Relaxed structures: Pnma IrGe(011) on Fm-3m LiI(111)

3 cells of IrGe(011) on 8 of LiI(111), with [01-1] along [11-2]; the film is strained by +1.7% and +1.2% in the plane and −1.2% along its normal. The learned potential PET-MAD placed the film on the substrate, for up to three pairs of terminations. DFT then relaxed up to 6 Å on each side of the interface, with the rest of the substrate held and the rest of the film rigid, and the same atoms of each slab alone.

The interface (48 Ge, 48 I, 48 Ir and 48 Li atoms), relaxed in r2SCAN+rVV10:
192
Lattice="-6.3323 -3.6559 0 8.443 -14.6237 0 0 0 44.8" pbc="T T F"
Li 6.275 -11 6.7
Li 4.164 -7.344 6.7
Li 2.053 -3.688 6.7
Li -0.057 -0.032 6.7
I 2.193 -15.797 7.409
I 0.083 -12.141 7.409
I -2.028 -8.485 7.409
I -4.139 -4.829 7.409
I 6.251 -15.886 7.479
I 4.14 -12.23 7.479
I 2.029 -8.574 7.479
I -0.082 -4.918 7.479
Li 6.224 -13.461 9.064
Li 4.114 -9.805 9.064
Li 2.003 -6.149 9.064
Li -0.108 -2.493 9.064
Li 4.295 -17.013 9.26
Li 2.184 -13.357 9.26
Li 0.074 -9.701 9.26
Li -2.037 -6.045 9.26
I 4.219 -14.626 10.918
I 2.108 -10.97 10.918
I 6.332 -10.969 10.852
I -0.003 -7.314 10.918
I 4.221 -7.314 10.852
I -2.114 -3.658 10.918
I 2.11 -3.658 10.852
I -0.001 -0.002 10.852
Li 2.111 -15.842 12.581
Li 0 -12.186 12.581
Li 4.221 -12.186 12.581
Li -2.111 -8.53 12.581
Li 2.111 -8.53 12.581
Li -4.222 -4.875 12.581
Li 0 -4.875 12.581
Li -2.111 -1.219 12.581
I 2.111 -13.405 14.305
I 6.332 -13.405 14.305
I 0 -9.749 14.305
I 4.221 -9.749 14.305
I -2.111 -6.093 14.305
I 2.111 -6.093 14.305
I -4.222 -2.437 14.305
I 0 -2.437 14.305
Li 4.221 -14.624 16.028
Li 2.111 -10.968 16.028
Li 6.332 -10.968 16.028
Li 0 -7.312 16.028
Li 4.221 -7.312 16.028
Li -2.111 -3.656 16.028
Li 2.111 -3.656 16.028
Li 0 0 16.028
I 2.111 -15.842 17.751
I 0 -12.186 17.751
I 4.221 -12.186 17.751
I -2.111 -8.53 17.751
I 2.111 -8.53 17.751
I -4.222 -4.875 17.751
I 0 -4.875 17.751
I -2.111 -1.219 17.751
Li 2.111 -13.405 19.475
Li 6.332 -13.405 19.475
Li 0 -9.749 19.475
Li 4.221 -9.749 19.475
Li -2.111 -6.093 19.475
Li 2.111 -6.093 19.475
Li -4.222 -2.437 19.475
Li 0 -2.437 19.475
I 4.206 -14.636 21.153
I -2.097 -10.959 21.158
I 2.116 -10.965 21.155
I 6.343 -10.998 21.177
I -0.004 -7.292 21.208
I -2.137 -3.677 21.218
I 2.101 -3.647 21.179
I -0.041 -0.027 21.222
Li -2.214 -1.294 22.834
Li 2.129 -15.766 22.949
Li 4.122 -12.262 22.886
Li 0.164 -12.239 22.85
Li -2.188 -8.571 22.871
Li 2.115 -8.364 22.937
Li -4.287 -4.839 22.938
Li 0.174 -4.904 23.028
I 4.303 -9.679 24.433
I 4.098 -17.069 24.594
I 6.283 -13.451 24.562
I 2.14 -13.432 24.648
I 0.027 -9.708 24.568
I -2.127 -6.126 24.564
I 2.251 -6.045 24.676
I 0.071 -2.54 24.653
Li 2.238 -10.931 25.595
Li 0.174 -7.201 25.904
Li -2.124 -2.013 26.088
Li 5.026 -11.457 26.368
Ge -2.414 -6.259 27.419
Ge 3.241 -16.06 27.493
Ge 6.065 -13.662 27.482
Ge 0.369 -3.828 27.496
Ge 0.367 -11.167 27.59
Ge 3.201 -8.682 27.567
Ir 3.687 -13.683 28.119
Ir 2.639 -4.591 28.125
Ir 8.282 -14.372 28.216
Ir 5.441 -9.482 28.248
Ir 0.847 -8.813 28.185
Ir -1.977 -3.948 28.216
Ir 0.982 -15.328 28.295
Ir 2.713 -10.998 28.321
Ir -4.63 -5.557 28.319
Ir 5.53 -15.875 28.425
Ir -1.834 -10.443 28.428
Ir -0.127 -6.12 28.357
Ge 1.491 -13.06 29.127
Ge -1.366 -8.134 29.127
Ge -4.165 -3.287 29.145
Ge 4.939 -11.73 29.179
Ge 2.09 -6.795 29.169
Ge -0.674 -1.977 29.177
Ge -4.002 -7.089 30.247
Ge 1.612 -16.814 30.286
Ge 4.503 -14.471 30.295
Ge 1.706 -9.621 30.318
Ge -1.102 -4.768 30.323
Ge -1.179 -11.951 30.361
Ir 2.176 -14.562 31.15
Ir 3.931 -10.297 31.149
Ir -3.45 -4.812 31.143
Ir 6.754 -15.165 31.161
Ir -0.627 -9.675 31.156
Ir 1.124 -5.418 31.163
Ir 3.965 -16.762 31.338
Ir 1.166 -11.899 31.331
Ir -1.669 -7.024 31.34
Ir 5.719 -12.521 31.395
Ir 2.908 -7.637 31.38
Ir 0.089 -2.783 31.402
Ge -0.092 -13.877 32.25
Ge -5.723 -4.131 32.247
Ge 3.373 -12.591 32.26
Ge -2.907 -9.003 32.251
Ge 0.558 -7.721 32.26
Ge -2.266 -2.837 32.259
Ge 2.941 -15.375 33.329
Ge 6.428 -14.102 33.338
Ge 0.126 -10.5 33.329
Ge 3.614 -9.227 33.338
Ge -2.688 -5.625 33.329
Ge 0.799 -4.353 33.338
Ir 5.18 -16.05 34.204
Ir 0.63 -15.479 34.201
Ir 2.365 -11.175 34.204
Ir -2.184 -10.604 34.201
Ir -0.449 -6.301 34.204
Ir -4.999 -5.73 34.201
Ir 2.397 -17.699 34.433
Ir 4.143 -13.414 34.439
Ir -0.418 -12.825 34.433
Ir 1.329 -8.539 34.439
Ir -3.232 -7.95 34.433
Ir -1.486 -3.665 34.439
Ge 1.811 -13.468 35.281
Ge 4.7 -11.16 35.278
Ge -1.003 -8.593 35.281
Ge 1.886 -6.286 35.278
Ge -3.817 -3.719 35.281
Ge -0.928 -1.411 35.278
Ge 1.44 -16.274 36.422
Ge 4.897 -14.958 36.427
Ge -1.374 -11.4 36.422
Ge 2.082 -10.083 36.427
Ge -4.189 -6.525 36.422
Ge -0.732 -5.209 36.427
Ir 3.663 -17.013 37.244
Ir 5.373 -12.661 37.236
Ir 0.848 -12.139 37.244
Ir 2.559 -7.786 37.236
Ir -1.966 -7.264 37.244
Ir -0.256 -2.912 37.236
Ir 7.251 -14.866 37.398
Ir 2.692 -14.283 37.401
Ir 4.437 -9.991 37.398
Ir -0.123 -9.408 37.401
Ir 1.623 -5.117 37.398
Ir -2.937 -4.534 37.401
Ge 0.353 -14.426 38.1
Ge 3.144 -11.946 38.099
Ge -2.462 -9.552 38.1
Ge 0.33 -7.071 38.099
Ge -5.276 -4.677 38.1
Ge -2.485 -2.197 38.099

The strained slab of Pnma IrGe(011) alone (48 Ge and 48 Ir atoms), relaxed in r2SCAN+rVV10:
96
Lattice="-6.3323 -3.6559 0 8.443 -14.6237 0 0 0 24" pbc="T T F"
Ge 3.27 -15.977 6.732
Ge 6.076 -13.527 6.731
Ge 0.456 -11.102 6.732
Ge 3.262 -8.652 6.731
Ge -2.359 -6.228 6.732
Ge 0.448 -3.778 6.731
Ir 1.998 -17.959 7.394
Ir 3.727 -13.639 7.397
Ir -0.817 -13.084 7.393
Ir 0.912 -8.764 7.397
Ir -3.631 -8.21 7.394
Ir -1.902 -3.89 7.396
Ir 5.584 -15.808 7.566
Ir 1.048 -15.266 7.563
Ir 2.769 -10.933 7.566
Ir -1.766 -10.391 7.563
Ir -0.045 -6.058 7.566
Ir -4.58 -5.516 7.563
Ge 1.529 -12.981 8.358
Ge 4.989 -11.659 8.363
Ge -1.285 -8.106 8.358
Ge 2.174 -6.784 8.363
Ge -4.099 -3.232 8.358
Ge -0.64 -1.909 8.363
Ge 1.666 -16.816 9.507
Ge 4.552 -14.496 9.508
Ge -1.148 -11.942 9.506
Ge 1.738 -9.621 9.508
Ge -3.963 -7.067 9.507
Ge -1.077 -4.747 9.508
Ir 6.78 -15.156 10.379
Ir 2.212 -14.554 10.371
Ir 3.966 -10.281 10.379
Ir -0.602 -9.679 10.371
Ir 1.151 -5.407 10.379
Ir -3.417 -4.805 10.371
Ir 3.999 -16.771 10.582
Ir 5.753 -12.5 10.588
Ir 1.185 -11.896 10.582
Ir 2.939 -7.626 10.588
Ir -1.63 -7.022 10.582
Ir 0.124 -2.751 10.588
Ge -0.059 -13.873 11.463
Ge 3.418 -12.59 11.468
Ge -2.874 -8.998 11.463
Ge 0.604 -7.715 11.468
Ge -5.688 -4.124 11.463
Ge -2.21 -2.84 11.468
Ge 3.002 -15.346 12.543
Ge 0.188 -10.472 12.543
Ge -2.627 -5.597 12.543
Ge 6.489 -14.074 12.551
Ge 3.675 -9.199 12.551
Ge 0.861 -4.324 12.551
Ir 5.241 -16.022 13.417
Ir 0.691 -15.451 13.414
Ir 2.427 -11.147 13.417
Ir -2.123 -10.576 13.414
Ir -0.388 -6.273 13.417
Ir -4.937 -5.702 13.414
Ir 2.458 -17.671 13.647
Ir -0.356 -12.797 13.647
Ir -3.171 -7.922 13.647
Ir 4.205 -13.386 13.652
Ir 1.39 -8.511 13.652
Ir -1.424 -3.636 13.652
Ge 1.873 -13.44 14.494
Ge 4.762 -11.132 14.491
Ge -0.942 -8.565 14.494
Ge 1.948 -6.258 14.491
Ge -3.756 -3.691 14.494
Ge -0.867 -1.383 14.491
Ge 1.501 -16.246 15.635
Ge 4.958 -14.93 15.64
Ge -1.313 -11.372 15.635
Ge 2.144 -10.055 15.64
Ge -4.127 -6.497 15.635
Ge -0.671 -5.181 15.64
Ir 5.435 -12.633 16.449
Ir 2.62 -7.758 16.449
Ir -0.194 -2.884 16.449
Ir 3.724 -16.985 16.457
Ir 0.91 -12.11 16.457
Ir -1.905 -7.236 16.457
Ir 7.313 -14.838 16.612
Ir 2.753 -14.255 16.614
Ir 4.498 -9.963 16.612
Ir -0.061 -9.38 16.614
Ir 1.684 -5.089 16.612
Ir -2.876 -4.506 16.614
Ge 0.414 -14.398 17.313
Ge 3.206 -11.918 17.313
Ge -2.4 -9.524 17.313
Ge 0.391 -7.043 17.313
Ge -5.215 -4.649 17.313
Ge -2.423 -2.169 17.313

The interface (48 Ge, 48 I, 48 Ir and 48 Li atoms), relaxed in r2SCAN+rVV10:
192
Lattice="-6.3323 -3.6559 0 8.443 -14.6237 0 0 0 48" pbc="T T F"
I 5.839 -16.114 7.07
I 3.728 -12.458 7.07
I 1.617 -8.802 7.07
I -0.494 -5.146 7.07
Li 5.675 -13.767 8.405
Li 3.564 -10.111 8.405
Li 1.453 -6.455 8.405
Li -0.657 -2.799 8.405
Li 4.368 -16.969 9.158
Li 2.258 -13.313 9.158
Li 0.147 -9.657 9.158
Li -1.964 -6.001 9.158
I 0.015 -14.62 10.321
I -2.096 -10.964 10.321
I -4.207 -7.308 10.321
I -6.317 -3.652 10.321
I 4.225 -14.617 10.684
I 2.115 -10.961 10.684
I 0.004 -7.305 10.684
I -2.107 -3.649 10.684
Li 2.019 -15.891 12.117
Li -0.091 -12.235 12.117
Li -2.202 -8.579 12.117
Li -4.313 -4.923 12.117
Li 6.423 -15.782 12.249
Li 4.312 -12.126 12.249
Li 2.201 -8.47 12.249
Li 0.09 -4.814 12.249
I 2.111 -13.405 13.924
I 6.332 -13.405 13.924
I 0 -9.749 13.924
I 4.221 -9.749 13.924
I -2.111 -6.093 13.924
I 2.111 -6.093 13.924
I -4.222 -2.437 13.924
I 0 -2.437 13.924
Li 4.221 -14.624 15.648
Li 2.111 -10.968 15.648
Li 6.332 -10.968 15.648
Li 0 -7.312 15.648
Li 4.221 -7.312 15.648
Li -2.111 -3.656 15.648
Li 2.111 -3.656 15.648
Li 0 0 15.648
I 2.111 -15.842 17.371
I 0 -12.186 17.371
I 4.221 -12.186 17.371
I -2.111 -8.53 17.371
I 2.111 -8.53 17.371
I -4.222 -4.875 17.371
I 0 -4.875 17.371
I -2.111 -1.219 17.371
Li 2.111 -13.405 19.095
Li 6.332 -13.405 19.095
Li 0 -9.749 19.095
Li 4.221 -9.749 19.095
Li -2.111 -6.093 19.095
Li 2.111 -6.093 19.095
Li -4.222 -2.437 19.095
Li 0 -2.437 19.095
I 4.221 -14.624 20.818
I 2.111 -10.968 20.818
I 6.332 -10.968 20.818
I 0 -7.312 20.818
I 4.221 -7.312 20.818
I -2.111 -3.656 20.818
I 2.111 -3.656 20.818
I 0 0 20.818
Li 2.061 -15.865 22.487
Li -0.035 -12.207 22.498
Li -2.143 -8.561 22.481
Li -4.263 -4.887 22.452
Li 6.376 -15.808 22.604
Li 4.314 -12.148 22.637
Li 2.191 -8.477 22.637
Li 0.071 -4.834 22.601
I -2.134 -6.096 24.046
I 4.181 -17.076 24.089
I 2.115 -13.392 24.101
I 0.02 -9.753 24.133
I 6.288 -13.48 24.419
I 2.084 -6.068 24.439
I -0.099 -2.489 24.397
I 4.304 -9.729 24.542
Li 2.092 -10.995 25.616
Li -0.125 -7.347 25.586
Li -2.309 -3.78 25.643
Li 4.046 -14.722 25.666
Li 2.338 -18.055 26.116
Li -3.823 -7.205 26.123
Li 0.497 -14.103 26.426
Li -1.313 -10.596 26.619
I -4.089 -4.791 27.42
I 2.393 -15.716 27.55
I -1.702 -8.107 27.591
I 0.803 -11.782 27.796
Ge 4.324 -12.308 30.401
Ge 1.508 -7.44 30.428
Ge -1.311 -2.557 30.419
Ge 1.51 -14.765 30.497
Ge -1.299 -9.903 30.501
Ge -4.116 -5.003 30.471
Ir 1.967 -12.413 31.048
Ir 6.557 -13.088 31.1
Ir 3.748 -8.218 31.071
Ir -0.848 -7.546 31.079
Ir 0.94 -3.336 31.093
Ir -3.665 -2.662 31.105
Ir 5.599 -10.395 31.239
Ir 3.84 -14.577 31.262
Ir 1.011 -9.71 31.283
Ir 2.797 -5.517 31.265
Ir -1.796 -4.834 31.258
Ir -0.019 -0.639 31.251
Ge 2.584 -16.635 32.051
Ge 6.048 -15.315 32.066
Ge -0.22 -11.784 32.063
Ge 3.228 -10.444 32.062
Ge -3.037 -6.888 32.051
Ge 0.412 -5.566 32.062
Ge 2.762 -13.268 33.187
Ge 6.199 -11.945 33.206
Ge -0.05 -8.397 33.209
Ge 3.398 -7.081 33.203
Ge -2.846 -3.544 33.205
Ge 0.579 -2.19 33.201
Ir 4.995 -13.946 34.075
Ir 0.425 -13.352 34.071
Ir 2.183 -9.068 34.073
Ir -2.389 -8.475 34.074
Ir -0.62 -4.19 34.076
Ir -5.189 -3.591 34.067
Ir 2.207 -15.561 34.273
Ir 3.968 -11.293 34.284
Ir -0.599 -10.684 34.27
Ir 1.15 -6.417 34.286
Ir -3.416 -5.812 34.273
Ir -1.66 -1.546 34.29
Ge 4.441 -16.249 35.174
Ge 7.304 -13.886 35.166
Ge 1.629 -11.384 35.17
Ge 4.484 -9.006 35.164
Ge -1.186 -6.506 35.173
Ge 1.679 -4.138 35.169
Ge 1.179 -14.162 36.247
Ge -1.636 -9.288 36.247
Ge -4.45 -4.413 36.247
Ge 4.666 -12.889 36.256
Ge 1.852 -8.015 36.256
Ge -0.963 -3.14 36.256
Ir 3.418 -14.838 37.122
Ir 5.2 -10.611 37.119
Ir 0.604 -9.963 37.122
Ir 2.386 -5.736 37.119
Ir -2.211 -5.089 37.122
Ir -0.428 -0.862 37.119
Ir 6.967 -12.831 37.351
Ir 2.381 -12.201 37.357
Ir 4.153 -7.957 37.351
Ir -0.433 -7.327 37.357
Ir 1.339 -3.082 37.351
Ir -3.247 -2.452 37.357
Ge 2.864 -17.13 38.198
Ge 5.753 -14.822 38.196
Ge 0.049 -12.256 38.198
Ge 2.939 -9.948 38.196
Ge -2.765 -7.381 38.198
Ge 0.124 -5.073 38.196
Ge 3.135 -13.746 39.345
Ge 6.01 -11.406 39.34
Ge 0.321 -8.871 39.345
Ge 3.196 -6.532 39.34
Ge -2.494 -3.996 39.345
Ge 0.382 -1.657 39.34
Ir 1.901 -15.801 40.162
Ir 3.611 -11.449 40.154
Ir -0.914 -10.926 40.162
Ir 0.797 -6.574 40.154
Ir -3.728 -6.052 40.162
Ir -2.017 -1.7 40.154
Ir 5.489 -13.654 40.316
Ir 0.93 -13.071 40.319
Ir 2.675 -8.779 40.316
Ir -1.885 -8.196 40.319
Ir -0.139 -3.905 40.316
Ir -4.699 -3.322 40.319
Ge 4.197 -15.608 41.017
Ge 7.738 -14.433 41.018
Ge 1.382 -10.734 41.017
Ge 4.923 -9.558 41.018
Ge -1.432 -5.859 41.017
Ge 2.109 -4.684 41.018
